Relaxed point defects in MgBeSn2As4 (I-4)

Each is one defect in a periodic cell, named by the atoms that it adds and removes. Nearby atoms may have rearranged, and its site needn't be the most stable one. Unless it was free, the lattice is the bulk crystal's, which may come from another functional.

One As vacancy (As23Be6Mg6Sn12, charge +1), relaxed in r2SCAN+rVV10:
47
Lattice="2.8934 -8.6802 -5.8646 2.8934 8.6802 -5.8646 8.6802 -2.8934 5.8646" pbc="T T T"
Be 5.811 -2.921 -8.766
Be 5.402 3.202 -8.545
As 7.139 -1.527 -7.537
As 4.438 1.563 -7.458
As 4.534 -4.295 -7.342
Mg 8.608 -2.952 -5.9
Sn 5.817 0.007 -5.878
Sn 11.503 -0.043 -5.887
Mg 2.894 2.899 -5.865
Mg 3.057 -8.585 -5.756
Sn 5.659 -6.104 -5.721
As 7.288 -4.573 -4.325
As 13.248 -4.433 -4.253
As 4.171 -1.323 -4.346
As 9.896 -1.349 -4.315
As 7.389 1.336 -4.29
As 4.193 4.47 -4.283
Sn 5.827 -8.625 -3.122
Be 8.678 -5.777 -2.97
Sn 5.769 -2.898 -2.976
Sn 11.523 -2.912 -2.956
Be 2.938 -0.001 -2.96
Be 8.675 0.01 -2.959
Sn 5.789 2.902 -2.902
Be 8.727 5.798 -2.854
As 7.361 -7.07 -1.638
As 4.185 -4.509 -1.594
As 9.977 -4.526 -1.584
As 7.383 -1.31 -1.622
As 4.238 1.239 -1.569
As 10.006 1.297 -1.587
As 7.382 4.512 -1.557
As 10.082 -10.283 -1.499
As 1.625 -1.253 -1.548
Mg 11.597 -5.813 -0.056
Mg 5.786 -5.804 -0.034
Sn 2.922 -2.891 0.024
Sn 8.695 -2.883 -0.015
Mg 5.879 0.007 -0.034
Sn 8.737 2.925 0
As 10.203 -7.315 1.517
As 7.034 -4.166 1.544
As 4.604 -1.592 1.545
As 10.299 -1.58 1.579
As 7.124 1.605 1.572
Sn 8.71 0.019 2.941
Sn 8.642 -5.709 2.952

One As vacancy (As23Be6Mg6Sn12, charge -1), relaxed in r2SCAN+rVV10:
47
Lattice="2.8934 -8.6802 -5.8646 2.8934 8.6802 -5.8646 8.6802 -2.8934 5.8646" pbc="T T T"
Be 5.819 -2.827 -8.814
Be 5.438 3.162 -8.514
As 4.507 -4.147 -7.539
As 7.168 -1.67 -7.397
As 4.457 1.532 -7.409
Sn 5.353 -6.049 -5.909
Sn 5.849 -0.066 -5.859
Sn 11.51 -0.056 -5.906
Mg 8.592 -3.059 -5.798
Mg 2.921 2.905 -5.829
Mg 3.344 -8.314 -5.614
As 7.156 -4.705 -4.386
As 13.328 -4.301 -4.334
As 9.913 -1.368 -4.293
As 4.149 -1.344 -4.339
As 7.404 1.331 -4.287
As 4.233 4.512 -4.293
Sn 5.552 -8.634 -3.162
Be 8.592 -5.835 -3
Sn 5.77 -2.952 -3.015
Sn 11.552 -2.93 -2.958
Be 2.948 0.003 -2.952
Be 8.676 -0.004 -2.941
Sn 5.802 2.914 -2.896
As 7.315 -7.18 -1.678
As 4.214 -4.528 -1.563
As 9.924 -4.546 -1.625
As 7.325 -1.312 -1.614
As 4.186 1.326 -1.58
As 10.043 1.297 -1.577
As 10.158 -10.314 -1.451
As 1.66 -1.231 -1.495
As 7.407 4.531 -1.542
Mg 11.586 -5.817 -0.103
Mg 5.858 -5.849 -0.039
Sn 8.679 -2.886 -0.027
Mg 5.763 0.012 -0.028
Sn 8.794 2.962 0.004
Sn 3.012 -2.86 0.061
As 10.261 -7.36 1.527
As 7.106 1.627 1.502
As 7.08 -4.209 1.574
As 10.279 -1.579 1.575
As 4.59 -1.55 1.667
Sn 8.667 0.051 2.914
Sn 8.729 -5.717 2.976
Be 5.884 -2.885 2.999

One Mg vacancy (As24Be6Mg5Sn12, charge -2), relaxed in r2SCAN+rVV10:
47
Lattice="2.8934 -8.6802 -5.8646 2.8934 8.6802 -5.8646 8.6802 -2.8934 5.8646" pbc="T T T"
Be 5.767 -2.828 -8.874
As 4.462 -4.158 -7.491
As 7.102 -1.607 -7.44
As 4.46 1.608 -7.44
Sn 5.674 -5.822 -5.854
Mg 8.675 -2.905 -5.865
Sn 11.606 -0.081 -5.911
Sn 5.764 -0.01 -5.863
Mg 2.894 2.905 -5.861
As 4.016 -7.31 -4.47
As 13.347 -4.268 -4.443
As 7.356 -4.504 -4.314
As 4.147 -1.331 -4.271
As 9.974 -1.334 -4.278
As 7.382 1.314 -4.285
As 4.208 4.497 -4.306
Sn 5.741 -8.637 -2.99
Be 2.924 -5.871 -3.016
Sn 11.623 -2.945 -2.972
Be 8.668 -5.8 -2.942
Sn 5.782 -2.913 -2.934
Be 2.83 -0.041 -2.876
Be 8.691 0 -2.935
Sn 5.785 2.911 -2.908
As 7.371 -7.104 -1.575
As 4.202 -4.53 -1.593
As 9.986 -4.503 -1.579
As 7.356 -1.281 -1.57
As 4.18 1.3 -1.564
As 10.004 1.308 -1.574
As 7.393 4.5 -1.551
As 10.187 -10.432 -1.404
As 1.43 -1.16 -1.409
Mg 5.805 -5.792 0
Mg 11.565 -5.818 -0.014
Sn 8.687 -2.891 0.007
Sn 2.9 -2.837 -0.044
Mg 5.776 0.023 0.011
Sn 8.773 2.949 0.054
As 10.276 -7.399 1.564
As 7.09 -4.221 1.594
As 4.526 -1.576 1.61
As 10.288 -1.567 1.591
As 7.1 1.603 1.566
Sn 8.759 -5.755 2.977
Be 5.864 -2.861 2.996
Sn 8.624 -0.038 2.979

One Mg vacancy (As24Be6Mg5Sn12, charge -1, atomic moments summing to 0.5 μB), loosely relaxed in r2SCAN+rVV10:
47
Lattice="2.8934 -8.6802 -5.8646 2.8934 8.6802 -5.8646 8.6802 -2.8934 5.8646" pbc="T T T"
Be 5.756 -2.812 -8.859
Be 5.808 2.8 -8.858
As 4.467 -4.154 -7.476
As 7.09 -1.605 -7.43
As 4.46 1.602 -7.439
Sn 5.687 -5.818 -5.853
Mg 8.665 -2.908 -5.861
Sn 11.616 -0.084 -5.866
Sn 5.761 -0.006 -5.855
Mg 2.898 2.908 -5.873
Mg 8.684 2.877 -5.874
As 4.024 -7.323 -4.481
As 13.346 -4.26 -4.45
As 7.358 -4.51 -4.302
As 4.147 -1.334 -4.264
As 9.972 -1.345 -4.273
As 7.38 1.315 -4.286
As 4.185 4.486 -4.283
Sn 5.735 -8.644 -2.966
Sn 11.621 -2.947 -2.963
Be 8.674 -5.805 -2.938
Sn 5.795 -2.902 -2.931
Be 2.861 0.026 -2.91
Be 8.69 -0.002 -2.94
Sn 5.794 2.91 -2.905
Sn 11.591 2.901 -2.899
Be 8.734 5.768 -2.893
As 7.387 -7.119 -1.572
As 4.178 -4.501 -1.602
As 9.99 -4.511 -1.581
As 7.362 -1.276 -1.57
As 4.194 1.308 -1.558
As 9.984 1.3 -1.563
As 10.15 -10.423 -1.473
As 1.499 -1.198 -1.491
As 7.384 4.498 -1.544
Mg 11.566 -5.808 -0.012
Sn 2.897 -2.851 0.036
Sn 8.69 -2.891 -0.009
Mg 5.79 0.027 0.006
Sn 8.767 2.954 0.059
As 10.295 -7.386 1.581
As 7.081 -4.225 1.563
As 4.537 -1.553 1.622
As 10.285 -1.556 1.569
As 7.102 1.599 1.573
Sn 8.653 -0.018 2.968

One Be vacancy (As24Be5Mg6Sn12, charge -2), relaxed in r2SCAN+rVV10:
47
Lattice="2.8934 -8.6802 -5.8646 2.8934 8.6802 -5.8646 8.6802 -2.8934 5.8646" pbc="T T T"
Be 5.786 -2.904 -8.807
As 4.603 1.637 -7.558
As 4.482 -4.187 -7.406
As 7.094 -1.616 -7.434
Mg 2.972 2.84 -5.952
Sn 5.794 -5.852 -5.85
Mg 8.684 -2.889 -5.876
Sn 5.708 -0.015 -5.884
Mg 2.941 -8.588 -5.769
As 7.408 -4.468 -4.307
As 13.174 -4.457 -4.277
As 4.177 -1.368 -4.268
As 9.972 -1.326 -4.304
As 7.394 1.301 -4.343
As 4.183 4.474 -4.328
As 4.158 -6.959 -4.165
Sn 5.742 -8.659 -2.978
Be 8.694 0.007 -2.965
Sn 5.804 2.894 -2.974
Be 8.666 -5.789 -2.937
Sn 5.773 -2.949 -2.877
Sn 11.584 -2.87 -2.864
Be 2.891 -0.026 -2.937
As 4.038 -4.542 -1.711
As 7.325 -7.064 -1.587
As 7.384 -1.282 -1.587
As 4.24 1.278 -1.603
As 10.014 1.296 -1.587
As 7.375 4.494 -1.576
As 9.992 -10.262 -1.522
As 9.994 -4.536 -1.546
As 1.544 -1.241 -1.535
Mg 5.692 -5.72 -0.094
Sn 8.677 -8.591 0.03
Sn 2.943 -2.886 -0.033
Sn 8.676 -2.897 -0.002
Mg 5.801 -0.012 -0.004
Sn 8.705 2.889 0.001
Mg 11.515 -5.882 0.081
As 7.031 -4.196 1.556
As 4.505 -1.563 1.599
As 10.31 -1.571 1.555
As 7.086 1.574 1.579
As 10.304 -7.475 1.726
Sn 8.702 -5.767 2.883
Be 5.802 -2.868 2.945
Sn 8.698 -0.008 2.95

One Be vacancy (As24Be5Mg6Sn12, charge -1, atomic moments summing to 0.5 μB), loosely relaxed in r2SCAN+rVV10:
47
Lattice="2.8934 -8.6802 -5.8646 2.8934 8.6802 -5.8646 8.6802 -2.8934 5.8646" pbc="T T T"
Mg 5.78 0.037 -11.666
Be 5.794 -2.91 -8.807
Sn 8.651 0.011 -8.789
As 4.632 1.625 -7.603
As 4.487 -4.182 -7.412
As 7.086 -1.618 -7.428
Mg 2.983 2.83 -5.966
Mg 8.684 -2.895 -5.871
Sn 5.713 -0.004 -5.877
Sn 5.796 -5.818 -5.839
Mg 2.872 -2.948 -5.81
As 7.41 -4.466 -4.286
As 13.163 -4.477 -4.273
As 4.184 -1.351 -4.257
As 9.975 -1.332 -4.298
As 7.39 1.319 -4.344
As 4.18 4.458 -4.331
As 4.147 -7.039 -4.215
Be 8.694 0.007 -2.976
Sn 5.797 2.889 -2.958
Be 8.673 -5.794 -2.931
Sn 5.786 -2.925 -2.873
Sn 11.578 -2.884 -2.866
Be 2.89 -0.009 -2.933
Be 8.688 5.802 -2.907
As 4 -4.523 -1.769
As 7.337 -7.05 -1.562
As 7.389 -1.269 -1.581
As 4.225 1.279 -1.583
As 10.008 1.286 -1.589
As 7.369 4.489 -1.573
As 9.987 -10.261 -1.541
As 9.987 -4.536 -1.541
As 1.574 -1.255 -1.538
Mg 5.669 -5.702 -0.1
Sn 8.685 -8.613 0.043
Sn 2.951 -2.9 -0.001
Sn 8.681 -2.888 -0.001
Mg 5.805 -0.004 -0.003
Sn 8.693 2.879 0.002
As 7.024 -4.188 1.547
As 4.513 -1.556 1.603
As 10.316 -1.569 1.553
As 7.083 1.568 1.587
As 10.325 -7.416 1.699
Sn 8.679 -5.758 2.918
Sn 8.705 -0.005 2.946

One Sn vacancy (As24Be6Mg6Sn11, charge -4), loosely relaxed in r2SCAN+rVV10:
47
Lattice="2.8934 -8.6802 -5.8646 2.8934 8.6802 -5.8646 8.6802 -2.8934 5.8646" pbc="T T T"
Be 5.827 -2.961 -8.876
Sn 8.677 -0.025 -8.805
Be 5.771 2.884 -8.733
As 4.462 -4.164 -7.43
As 7.09 -1.633 -7.439
As 4.495 1.59 -7.325
Sn 5.816 -5.902 -5.977
Mg 8.79 -3.013 -6.018
Mg 2.9 -8.674 -5.862
Sn 11.552 -0.005 -5.872
Sn 5.671 5.768 -5.755
Sn 5.96 0.03 -5.747
Mg 8.563 2.772 -5.726
Mg 3.024 3.026 -5.7
As 7.365 -4.488 -4.357
As 4.169 -7.078 -4.267
As 13.206 -4.506 -4.294
As 9.958 -1.376 -4.312
As 4.184 -1.325 -4.318
As 7.265 1.397 -4.019
As 4.409 4.373 -4.027
Be 8.669 -5.791 -2.989
Be 8.708 0.024 -3.01
Sn 5.764 -2.925 -2.939
Sn 11.636 -2.891 -2.923
Be 2.949 0.027 -2.898
Sn 11.546 2.897 -2.875
Be 8.611 5.785 -2.896
As 4.29 1.472 -1.818
As 7.252 4.327 -1.842
As 9.989 -10.274 -1.595
As 7.328 -7.036 -1.557
As 9.987 -4.499 -1.588
As 1.605 -1.257 -1.587
As 7.361 -1.288 -1.601
As 4.182 -4.487 -1.497
As 10.023 1.227 -1.503
Mg 5.679 0.116 -0.173
Sn 8.631 3.021 -0.132
Mg 11.554 -5.799 0.001
Sn 8.651 -2.896 -0.003
As 4.541 -1.52 1.511
As 7.074 1.602 1.485
As 10.265 -7.374 1.602
As 7.042 -4.216 1.578
As 10.294 -1.58 1.551
Sn 8.679 0.034 2.893

One Sn vacancy (As24Be6Mg6Sn11, charge -3, atomic moments summing to 0.5 μB), loosely relaxed in r2SCAN+rVV10:
47
Lattice="2.8934 -8.6802 -5.8646 2.8934 8.6802 -5.8646 8.6802 -2.8934 5.8646" pbc="T T T"
Be 5.8 -2.953 -8.829
Sn 8.676 -0.024 -8.815
Be 5.778 2.886 -8.755
As 4.445 -4.175 -7.42
As 7.104 -1.626 -7.417
As 4.481 1.614 -7.346
Sn 5.823 -5.895 -5.974
Mg 8.786 -3.065 -6.039
Mg 2.898 -8.674 -5.864
Sn 11.548 0.005 -5.869
Sn 5.902 0.043 -5.755
Mg 8.621 2.869 -5.804
Sn 5.675 5.777 -5.764
Mg 3.013 3.009 -5.694
As 7.37 -4.493 -4.352
As 4.176 -7.083 -4.279
As 13.208 -4.494 -4.282
As 9.922 -1.372 -4.337
As 4.181 -1.313 -4.299
As 7.412 1.388 -4.104
As 4.377 4.397 -4.033
Be 8.673 -5.791 -2.984
Sn 5.774 -2.922 -2.947
Sn 11.615 -2.885 -2.923
Be 2.941 0.032 -2.88
Be 8.712 -0.026 -2.902
Sn 11.557 2.893 -2.882
Be 8.61 5.766 -2.899
As 7.253 4.236 -1.897
As 4.29 1.491 -1.835
As 9.971 -10.288 -1.581
As 7.335 -7.045 -1.573
As 9.987 -4.495 -1.589
As 1.597 -1.261 -1.583
As 7.337 -1.298 -1.56
As 4.169 -4.469 -1.523
As 10.036 1.241 -1.494
Mg 5.652 0.128 -0.161
Sn 8.639 3.004 -0.099
Mg 11.556 -5.788 0.007
Sn 8.674 -2.892 0.006
As 4.538 -1.531 1.519
As 7.066 1.596 1.496
As 10.267 -7.372 1.596
As 7.067 -4.202 1.584
As 10.293 -1.576 1.57
Sn 8.661 0.023 2.901

One interstitial As atom (As25Be6Mg6Sn12, charge +1), loosely relaxed in r2SCAN+rVV10:
49
Lattice="2.8934 -8.6802 -5.8646 2.8934 8.6802 -5.8646 8.6802 -2.8934 5.8646" pbc="T T T"
Be 5.794 -2.967 -8.77
Sn 8.917 -0.209 -8.68
As 6.761 1.858 -8.469
As 4.513 1.442 -7.493
As 4.457 -4.228 -7.426
As 7.126 -1.707 -7.411
Sn 5.794 -5.869 -5.922
Sn 11.542 -0.018 -5.902
Mg 2.995 2.978 -5.946
Mg 8.636 -3.041 -5.83
Sn 5.841 -0.104 -5.802
As 4.51 -7.817 -4.701
As 9.938 -1.358 -4.357
As 13.169 -4.579 -4.291
As 4.15 -1.328 -4.285
As 7.439 1.321 -4.321
As 4.21 4.516 -4.298
As 7.277 -4.55 -4.227
Be 8.697 -5.815 -2.967
Sn 11.523 -2.975 -3.044
Be 8.719 -0.006 -2.987
Be 2.897 0.055 -2.99
Sn 5.844 2.917 -2.974
Be 8.742 5.673 -2.967
Sn 5.76 -2.837 -2.905
Be 2.653 -5.092 -2.762
As 9.944 -10.231 -1.677
As 1.501 -1.183 -1.681
As 4.262 1.295 -1.656
As 7.38 -7.021 -1.56
As 9.973 -4.512 -1.605
As 7.402 -1.247 -1.619
As 10.043 1.275 -1.649
As 7.401 4.489 -1.565
As 4.078 -4.136 -1.379
Mg 11.289 5.619 -0.188
Mg 5.641 -5.776 -0.142
Mg 11.599 -5.745 -0.066
Mg 5.804 0.003 -0.055
Sn 8.681 -2.871 -0.047
Sn 8.679 2.811 -0.045
Sn 2.791 -2.564 0.135
As 10.201 -7.253 1.448
As 7.032 -4.222 1.454
As 10.342 -1.54 1.468
As 7.068 1.551 1.543
As 4.701 -1.634 1.6
Sn 8.637 -5.727 2.827
Sn 8.713 -0.005 2.866

One interstitial As atom (As25Be6Mg6Sn12, charge +3), loosely relaxed in r2SCAN+rVV10:
49
Lattice="2.8934 -8.6802 -5.8646 2.8934 8.6802 -5.8646 8.6802 -2.8934 5.8646" pbc="T T T"
Be 6.018 -2.588 -8.768
As 4.542 1.594 -7.476
As 4.364 -4.321 -7.409
As 7.199 -1.497 -7.317
Mg 2.982 2.866 -5.959
Sn 5.848 -5.856 -5.845
Mg 8.68 -2.896 -5.772
Sn 11.507 0.029 -5.817
Sn 5.799 0.053 -5.809
As 4.147 -7.081 -4.29
As 7.391 -4.495 -4.267
As 13.132 -4.432 -4.331
As 4.194 -1.312 -4.31
As 7.436 1.354 -4.27
As 9.978 -7.136 -4.222
As 9.944 -1.288 -4.233
As 4.316 4.623 -4.234
Be 2.882 -5.742 -2.977
Be 2.89 -0.007 -3.005
Be 8.603 5.726 -2.975
Sn 5.806 -8.606 -2.927
Be 8.667 -5.8 -2.921
Sn 5.779 -2.898 -2.939
Be 8.637 -0.014 -2.905
Sn 5.765 2.776 -2.866
Sn 11.516 -2.857 -2.848
As 1.521 -1.234 -1.685
As 4.178 -4.503 -1.596
As 9.953 -4.493 -1.569
As 7.321 -1.273 -1.575
As 4.171 1.194 -1.57
As 9.983 1.299 -1.576
As 7.222 4.529 -1.611
As 7.362 -7.031 -1.547
As 9.776 -10.454 -1.428
Sn 2.939 -2.747 -0.172
Sn 8.547 2.901 -0.118
Mg 5.772 -5.731 -0.006
Mg 11.535 -5.712 -0.006
Sn 8.652 -2.855 -0.027
Mg 0.06 0.012 -0.033
Mg 5.793 -0.016 0.026
As 10.293 -7.355 1.541
As 7.067 -4.173 1.559
As 4.451 -1.575 1.59
As 10.259 -1.529 1.594
As 10.456 1.603 1.794
Sn 8.653 -5.79 2.872
Sn 8.452 -0.25 3.056

One interstitial As atom (As25Be6Mg6Sn12, charge -1), loosely relaxed in r2SCAN+rVV10:
49
Lattice="2.8934 -8.6802 -5.8646 2.8934 8.6802 -5.8646 8.6802 -2.8934 5.8646" pbc="T T T"
Be 5.786 -2.87 -8.819
As 4.478 1.663 -7.517
As 4.533 -4.09 -7.351
As 7.081 -1.575 -7.447
Sn 5.8 -5.858 -5.917
Mg 8.679 -2.875 -5.901
Sn 5.763 0.062 -5.891
Sn 5.762 5.758 -5.858
Sn 11.53 0.032 -5.839
As 7.331 -4.453 -4.377
As 4.152 -7.088 -4.326
As 9.694 -6.892 -4.303
As 13.167 -4.472 -4.309
As 4.16 -1.275 -4.318
As 9.936 -1.306 -4.29
As 7.396 1.343 -4.291
As 4.156 4.44 -4.265
Sn 5.746 -2.912 -3.055
Sn 5.764 -8.656 -2.952
Be 2.892 -5.75 -2.995
Be 8.478 -5.657 -2.945
Sn 11.554 -2.899 -2.942
Be 8.658 0.002 -2.944
Sn 5.798 2.9 -2.897
Be 2.984 -0.056 -2.777
Sn 11.291 -8.276 -2.693
As 9.968 -4.609 -1.702
As 7.388 -1.422 -1.703
As 7.308 -7.041 -1.563
As 4.192 -4.493 -1.605
As 1.57 -1.294 -1.553
As 10.012 1.328 -1.603
As 7.395 4.535 -1.582
As 9.958 -10.221 -1.548
As 4.342 1.203 -1.496
Sn 8.74 -2.997 -0.066
Mg 5.761 -5.726 0.011
Mg 11.549 -5.716 -0.014
Mg 6.052 -0.136 0.045
Mg 11.568 -0.005 -0.017
Sn 8.641 2.867 0.024
As 9.046 -0.365 0.934
As 10.827 -2.149 1.221
As 10.28 -7.311 1.542
As 7.066 -4.119 1.549
As 4.48 -1.552 1.548
Sn 8.643 -5.73 2.886
Be 5.773 -2.825 2.907
Mg 8.652 -2.885 5.835

One interstitial As atom (As25Be6Mg6Sn12, charge -3), loosely relaxed in r2SCAN+rVV10:
49
Lattice="2.8934 -8.6802 -5.8646 2.8934 8.6802 -5.8646 8.6802 -2.8934 5.8646" pbc="T T T"
Be 5.865 -2.89 -8.764
Sn 8.683 0.007 -8.761
As 4.487 1.695 -7.471
As 7.108 -1.613 -7.364
As 4.712 -4.14 -7.317
Mg 8.727 -3.003 -5.875
Sn 5.733 0.058 -5.864
Sn 5.798 5.75 -5.875
Sn 5.941 -5.841 -5.846
Mg 3.059 -2.915 -5.838
Sn 11.582 -0.146 -5.831
As 9.359 -6.508 -4.804
As 4.211 -7.098 -4.322
As 13.243 -4.477 -4.255
As 9.935 -1.372 -4.267
As 4.035 -1.148 -4.281
As 7.408 1.34 -4.322
As 4.191 4.44 -4.278
As 7.573 -4.61 -4.213
Sn 5.767 -2.891 -3.201
Be 2.94 -5.77 -2.961
Be 8.673 0 -2.969
Sn 11.606 -2.893 -2.909
Sn 5.801 2.865 -2.874
Be 2.846 0.029 -2.801
Be 8.875 -5.974 -2.74
Sn 10.913 -7.867 -2.389
As 7.38 -1.384 -1.733
As 10.035 1.362 -1.71
As 10 -10.333 -1.608
As 10.131 -4.581 -1.561
As 4.245 -4.456 -1.629
As 1.544 -1.331 -1.565
As 7.459 4.533 -1.647
As 7.405 -7.135 -1.498
As 4.293 1.144 -1.527
Sn 8.78 -2.901 -0.119
Mg 5.797 -5.746 -0.044
Mg 11.486 0.057 -0.024
Sn 8.729 2.852 0.027
Mg 6.082 -0.131 0.056
As 8.68 0.079 1.139
As 10.499 -1.762 1.432
As 10.332 -7.396 1.514
As 7.11 -4.121 1.464
As 4.498 -1.542 1.53
Sn 8.695 -5.758 2.787
Be 5.787 -2.86 2.854
Mg 8.662 -2.885 5.843

One interstitial As atom (As25Be6Mg6Sn12, charge +2, atomic moments summing to 0.5 μB), loosely relaxed in r2SCAN+rVV10:
49
Lattice="2.8934 -8.6802 -5.8646 2.8934 8.6802 -5.8646 8.6802 -2.8934 5.8646" pbc="T T T"
Be 6.066 -2.242 -9.03
As 4.474 1.744 -7.369
As 4.163 -4.617 -7.28
As 7.145 -1.486 -7.315
Sn 11.523 0.021 -5.855
Sn 5.857 -5.941 -5.8
Mg 8.679 -2.89 -5.816
Sn 5.768 0.105 -5.817
Mg 2.907 2.993 -5.754
As 13.062 -4.185 -4.355
As 7.411 -4.504 -4.304
As 4.2 -1.332 -4.34
As 9.875 -1.213 -4.272
As 7.408 1.37 -4.254
As 4.169 -7.146 -4.241
As 4.402 4.695 -4.121
As 1.924 4.626 -3.684
Be 2.879 -5.771 -2.968
Be 8.698 -5.816 -2.97
Sn 5.807 -2.899 -2.975
Be 2.86 -0.072 -3.025
Sn 11.532 2.849 -3.001
Be 8.563 5.651 -2.987
Sn 5.84 -8.655 -2.893
Sn 11.495 -2.692 -2.85
Be 8.633 0.044 -2.89
Sn 5.792 2.801 -2.802
As 10.004 -4.486 -1.654
As 1.51 -1.282 -1.682
As 7.391 -7.02 -1.573
As 4.21 -4.511 -1.64
As 7.35 -1.303 -1.586
As 4.156 1.162 -1.607
As 9.735 -10.485 -1.492
As 10.003 1.29 -1.55
As 7.296 4.478 -1.531
Sn 2.945 -2.796 -0.19
Sn 8.655 -2.945 -0.06
Mg 0.067 0.086 -0.102
Mg 5.759 -5.772 -0.03
Mg 11.54 -5.723 -0.046
Mg 5.787 -0.045 -0.012
Sn 8.658 2.886 -0.006
As 10.306 -7.368 1.523
As 7.051 -4.229 1.539
As 10.249 -1.643 1.533
As 4.466 -1.611 1.571
As 7.079 1.511 1.597
Sn 8.413 -0.364 2.922

One interstitial As atom (As25Be6Mg6Sn12, charge -2, atomic moments summing to 0.5 μB), loosely relaxed in r2SCAN+rVV10:
49
Lattice="2.8934 -8.6802 -5.8646 2.8934 8.6802 -5.8646 8.6802 -2.8934 5.8646" pbc="T T T"
Be 5.867 -2.874 -8.806
As 4.48 1.672 -7.495
As 7.114 -1.588 -7.408
As 4.696 -4.074 -7.317
Sn 5.886 -5.856 -5.88
Mg 8.716 -2.952 -5.895
Mg 2.986 -2.9 -5.856
Sn 5.749 0.059 -5.882
Sn 5.796 5.756 -5.867
Sn 11.569 -0.07 -5.837
As 9.515 -6.682 -4.549
As 4.19 -7.092 -4.324
As 7.429 -4.503 -4.275
As 13.221 -4.484 -4.287
As 9.945 -1.353 -4.281
As 4.074 -1.189 -4.304
As 7.408 1.334 -4.314
As 4.194 4.434 -4.282
Sn 5.742 -2.873 -3.123
Be 2.923 -5.767 -2.972
Be 8.676 -0.006 -2.971
Sn 5.796 -8.653 -2.923
Sn 11.589 -2.914 -2.93
Sn 5.807 2.869 -2.886
Be 8.582 -5.7 -2.799
Be 2.917 -0.012 -2.76
Sn 11.047 -7.965 -2.51
As 7.404 -1.402 -1.72
As 10.029 1.346 -1.686
As 9.977 -10.273 -1.6
As 10.059 -4.601 -1.602
As 4.23 -4.473 -1.618
As 7.439 4.512 -1.613
As 7.362 -7.078 -1.507
As 1.556 -1.319 -1.549
As 4.342 1.158 -1.496
Sn 8.787 -2.921 -0.072
Mg 5.784 -5.723 -0.003
Mg 11.521 0.041 -0.033
Sn 8.71 2.835 0.025
Mg 6.116 -0.155 0.074
As 8.87 -0.108 1.101
As 10.676 -1.91 1.365
As 10.315 -7.369 1.53
As 7.106 -4.107 1.509
As 4.502 -1.547 1.542
Sn 8.684 -5.745 2.825
Be 5.774 -2.855 2.887
Mg 8.651 -2.872 5.832

One interstitial Be atom (As24Be7Mg6Sn12, charge +2), loosely relaxed in r2SCAN+rVV10:
49
Lattice="2.8934 -8.6802 -5.8646 2.8934 8.6802 -5.8646 8.6802 -2.8934 5.8646" pbc="T T T"
Be 5.802 -2.897 -8.85
Sn 8.474 -0.052 -8.837
As 4.486 1.6 -7.467
As 4.568 -4.131 -7.391
As 7.037 -1.662 -7.407
Sn 5.857 -5.798 -5.863
Mg 2.931 -2.888 -5.855
Mg 8.683 -2.923 -5.887
Sn 5.772 0.009 -5.862
Mg 2.936 2.901 -5.894
Sn 11.574 -0.028 -5.726
As 4.122 -7.075 -4.38
As 7.436 -4.486 -4.273
As 13.151 -4.506 -4.32
As 9.936 -1.378 -4.266
As 4.205 -1.32 -4.278
As 7.449 1.303 -4.345
As 4.222 4.481 -4.311
As 10.03 -7.133 -4.218
Be 8.64 -8.771 -3.001
Be 2.892 -5.792 -2.955
Be 8.682 -0.006 -2.955
Sn 5.834 2.877 -2.988
Be 8.66 5.729 -2.979
Be 8.738 -5.738 -2.928
Sn 5.833 -2.879 -2.946
Sn 11.582 -2.923 -2.919
Be 2.947 -0.007 -2.936
As 9.965 -10.171 -1.662
As 7.432 -7.256 -1.699
As 4.263 -4.524 -1.622
As 1.586 -1.257 -1.599
As 7.397 -1.278 -1.567
As 4.257 1.29 -1.589
As 10.013 1.254 -1.603
As 7.359 4.492 -1.592
As 10.019 -4.509 -1.532
Mg 5.853 -5.83 -0.08
Sn 2.876 -2.944 -0.107
Sn 8.695 2.872 -0.076
Mg 11.518 5.755 -0.058
Sn 8.712 -2.871 0.004
Mg 5.811 -0.004 -0.027
As 7.077 -4.214 1.519
As 10.309 -7.33 1.592
As 4.437 -1.574 1.598
As 10.368 -1.593 1.56
Sn 8.67 -5.769 2.923
Sn 8.883 0.04 2.941

One interstitial Sn atom (As24Be6Mg6Sn13, charge +4), loosely relaxed in r2SCAN+rVV10:
49
Lattice="2.8934 -8.6802 -5.8646 2.8934 8.6802 -5.8646 8.6802 -2.8934 5.8646" pbc="T T T"
Sn 8.683 0.001 -8.752
Be 5.738 -2.85 -8.724
As 4.454 -4.187 -7.442
As 7.045 -1.574 -7.417
As 4.489 1.642 -7.409
Mg 2.907 -2.885 -5.882
Mg 8.607 -2.879 -5.877
Mg 8.707 2.808 -5.897
Mg 2.939 -8.544 -5.836
Sn 5.769 -5.734 -5.828
Sn 5.727 -0.024 -5.815
Mg 2.86 2.735 -5.789
As 7.4 -4.45 -4.282
As 9.957 -1.31 -4.333
As 7.424 1.261 -4.293
As 4.223 -7.083 -4.236
As 9.873 -7.121 -4.239
As 13.096 -4.41 -4.241
As 4.117 -1.338 -4.235
As 4.377 4.58 -4.122
Be 8.58 -0.174 -3.023
Be 2.943 0.135 -3.01
Be 2.891 -5.796 -2.942
Be 8.634 -5.767 -2.934
Sn 5.792 -2.899 -2.939
Sn 11.44 -2.756 -2.79
Sn 5.828 2.681 -2.831
As 10.003 -10.368 -1.596
As 7.406 -7.108 -1.572
As 4.275 -4.591 -1.617
As 9.977 -4.534 -1.57
As 1.584 -1.466 -1.555
As 7.347 -1.292 -1.56
As 9.918 1.344 -1.584
As 7.262 4.56 -1.648
As 4.13 1.244 -1.485
Sn 8.701 -8.745 -0.061
Sn 11.556 2.819 -0.07
Sn 3.214 -2.943 0.033
Sn 8.667 -2.908 -0.033
Mg 5.801 -0.006 -0.006
Sn 8.413 2.975 0.034
As 10.341 -7.466 1.489
As 7.028 -4.215 1.502
As 10.183 -1.602 1.638
As 4.592 -1.515 1.656
Sn 8.67 -5.863 2.62
Be 5.811 -2.941 2.908
Sn 8.626 0.02 2.967
